Relaxed structures: Pnma NdBO3(101) on Pca21 HfO2(100)

1 cell of NdBO3(101) on 2 of HfO2(100), with [010] along [001]; the film is strained by +1.5% and −0.1% in the plane and −0.4% along its normal. The learned potential PET-MAD placed the film on the substrate, for up to three pairs of terminations. DFT then relaxed up to 6 Å on each side of the interface, with the rest of the substrate held and the rest of the film rigid, and the same atoms of each slab alone.

The interface (16 B, 28 Hf, 16 Nd and 104 O atoms), relaxed in r2SCAN+rVV10:
164
Lattice="0 5.0371 0 -10.0294 0 0 0 0 50.4" pbc="T T F"
O -10.015 3.817 6.654
O -5 3.817 6.654
O -7.566 1.127 6.84
O -2.552 1.127 6.84
Hf -8.826 2.534 7.588
Hf -3.812 2.534 7.588
Hf -6.237 4.989 7.77
Hf -1.223 4.989 7.77
O -7.309 3.434 8.456
O -2.295 3.434 8.456
O -9.947 1.286 8.705
O -4.932 1.286 8.705
O -9.92 3.794 9.244
O -4.905 3.794 9.244
O -7.291 0.844 9.582
O -2.277 0.844 9.582
Hf -6.211 2.518 10.179
Hf -1.196 2.518 10.179
Hf -8.851 5.009 10.504
Hf -3.836 5.009 10.504
O -7.85 3.27 11.075
O -2.835 3.27 11.075
O -5.198 1.26 11.496
O -0.183 1.26 11.496
O -5.206 3.772 11.803
O -0.191 3.772 11.803
O -7.884 0.694 12.29
O -2.869 0.694 12.29
Hf -8.864 2.522 12.808
Hf -3.849 2.522 12.808
Hf -6.18 0.003 13.15
Hf -1.165 0.003 13.15
O -7.16 3.213 13.668
O -2.146 3.213 13.668
O -9.826 1.261 14.205
O -4.812 1.261 14.205
O -9.826 3.779 14.364
O -4.812 3.779 14.364
O -7.16 0.694 14.901
O -2.146 0.694 14.901
Hf -6.18 2.522 15.42
Hf -1.165 2.522 15.42
Hf -8.864 0.003 15.761
Hf -3.849 0.003 15.761
O -7.884 3.213 16.279
O -2.869 3.213 16.279
O -5.218 1.261 16.816
O -0.203 1.261 16.816
O -5.218 3.779 16.976
O -0.203 3.779 16.976
O -7.884 0.694 17.513
O -2.869 0.694 17.513
Hf -8.864 2.522 18.031
Hf -3.849 2.522 18.031
Hf -6.18 0.003 18.372
Hf -1.165 0.003 18.372
O -7.16 3.213 18.89
O -2.146 3.213 18.89
O -9.827 1.244 19.37
O -4.827 1.26 19.39
O -9.808 3.757 19.614
O -4.843 3.79 19.749
O -7.188 0.755 20.065
O -2.213 0.751 20.099
Hf -6.221 2.475 20.639
Hf -1.147 2.476 20.663
Hf -8.82 5.001 20.968
Hf -3.834 0.05 21.08
O -2.672 3.431 21.639
O -7.617 3.441 21.734
O -0.216 1.054 21.849
O -5.114 1.445 21.996
O -0.035 3.57 22.223
O -7.757 0.96 22.6
O -4.961 4.05 22.689
O -2.771 0.909 22.786
Hf -1.151 4.88 23.332
Hf -3.795 2.52 23.432
Hf -8.589 2.631 23.517
Hf -6.271 0.238 23.702
O -2.298 3.523 24.299
O -0.214 1.405 24.412
O -7.062 3.59 24.471
O -5.139 1.583 24.663
O -9.584 4.195 24.687
O -8.043 1.175 25.16
B -9.358 0.51 25.355
Nd -0.902 2.835 26.213
O -2.851 1.55 26.55
O -9.9 0.492 26.664
Nd -6.66 2.529 26.688
O -2.841 3.874 26.917
B -3.473 2.67 27.013
O -6.119 0.081 27.218
O -4.644 2.578 27.726
B -7.166 0.08 28.112
Nd -3.897 0.255 28.394
O -0.384 2.863 28.485
O -7.776 3.945 28.468
O -7.66 1.278 28.588
Nd -9.975 0.275 29.083
B -1.59 2.836 29.153
O -2.175 1.635 29.435
O -2.121 4.004 29.622
O -5.17 4.108 30.245
O -5.104 1.444 30.338
Nd -7.274 2.737 30.577
B -5.683 0.259 30.706
O -9.625 1.597 31.035
O -9.467 3.94 31.146
O -6.852 0.281 31.406
Nd -3.391 2.791 31.379
B -0.098 2.782 31.478
O -2.807 0.292 32.017
O -1.148 2.761 32.351
B -3.857 0.263 32.89
Nd -0.564 0.255 32.991
O -7.134 2.772 32.96
O -4.513 4.138 33.22
O -4.364 1.445 33.334
B -8.293 2.758 33.678
Nd -6.707 0.246 33.774
O -8.909 1.591 34.045
O -8.784 3.937 34.166
O -1.87 4.149 34.842
O -1.742 1.456 34.959
Nd -3.947 2.8 35.231
B -2.361 0.291 35.327
O -6.294 1.597 35.673
O -6.136 3.94 35.783
O -3.521 0.281 36.044
Nd -0.06 2.791 36.017
B -6.797 2.782 36.116
O -9.505 0.292 36.654
O -7.846 2.761 36.989
B -0.526 0.263 37.527
Nd -7.262 0.255 37.629
O -3.803 2.772 37.598
O -1.182 4.138 37.857
O -1.033 1.445 37.972
Nd -3.393 0.277 38.442
B -4.96 2.782 38.365
O -5.514 1.601 38.777
O -5.482 3.962 38.823
O -8.435 1.461 39.648
O -8.483 4.137 39.576
Nd -0.593 2.81 39.925
B -9.004 0.283 40.016
O -2.878 1.63 40.479
O -2.863 3.984 40.489
O -0.182 0.284 40.694
Nd -6.78 2.808 40.945
B -3.443 2.809 40.896
O -6.068 0.289 41.695
O -4.46 2.811 41.807
B -7.268 0.297 42.389
Nd -3.768 0.292 42.361
O -0.459 2.796 42.358
O -7.943 4.164 42.589
O -7.879 1.473 42.697
Nd -0.019 0.306 42.998
B -1.623 2.811 43.137
O -2.132 1.603 43.502
O -2.11 4.032 43.489

The strained slab of Pnma NdBO3(101) alone (16 B, 16 Nd and 48 O atoms), relaxed in r2SCAN+rVV10:
80
Lattice="0 5.0371 0 -10.0294 0 0 0 0 32" pbc="T T F"
O -8.566 1.442 7.193
O -8.587 4.037 7.194
B -9.077 0.226 7.525
Nd -0.631 2.732 7.678
O -2.787 1.568 7.921
O -2.746 3.908 8.006
B -3.425 2.739 8.197
O -0.236 0.239 8.269
Nd -6.959 2.747 8.326
O -6.219 0.225 8.834
O -4.652 2.742 8.841
Nd -3.896 0.23 9.601
B -7.249 0.231 9.731
O -0.455 2.75 9.925
O -7.819 1.413 10.141
O -7.842 4.093 10.13
B -1.69 2.748 10.556
Nd -0.081 0.22 10.656
O -2.266 1.564 10.897
O -2.224 3.936 10.968
O -5.202 4.103 11.724
O -5.171 1.447 11.769
Nd -7.288 2.763 12.114
B -5.726 0.257 12.161
O -9.672 1.583 12.53
O -9.515 3.926 12.641
O -6.9 0.268 12.902
Nd -3.439 2.778 12.875
B -0.146 2.768 12.973
O -2.855 0.278 13.512
O -1.196 2.748 13.846
B -3.905 0.25 14.385
Nd -0.611 0.241 14.486
O -7.181 2.759 14.455
O -4.561 4.125 14.715
O -4.412 1.432 14.829
B -8.341 2.745 15.173
Nd -6.755 0.233 15.269
O -8.957 1.578 15.54
O -8.832 3.923 15.661
O -1.917 4.135 16.337
O -1.789 1.443 16.454
Nd -3.994 2.787 16.726
B -2.408 0.278 16.822
O -6.341 1.583 17.168
O -6.184 3.926 17.279
O -3.568 0.268 17.539
Nd -0.108 2.778 17.512
B -6.844 2.768 17.611
O -9.553 0.278 18.149
O -7.894 2.748 18.484
B -0.574 0.25 19.022
Nd -7.309 0.241 19.124
O -3.85 2.759 19.093
O -1.23 4.125 19.352
O -1.081 1.432 19.467
Nd -3.441 0.264 19.937
B -5.008 2.769 19.86
O -5.561 1.587 20.272
O -5.53 3.949 20.318
O -8.482 1.448 21.143
O -8.531 4.124 21.071
Nd -0.64 2.796 21.42
B -9.052 0.27 21.511
O -2.926 1.617 21.974
O -2.911 3.97 21.984
O -0.23 0.27 22.189
Nd -6.827 2.795 22.44
B -3.491 2.795 22.391
O -6.115 0.276 23.19
O -4.508 2.798 23.302
B -7.315 0.284 23.884
Nd -3.816 0.279 23.856
O -0.507 2.782 23.853
O -7.99 4.151 24.084
O -7.927 1.46 24.192
Nd -0.067 0.292 24.493
B -1.671 2.797 24.632
O -2.18 1.59 24.997
O -2.158 4.019 24.984
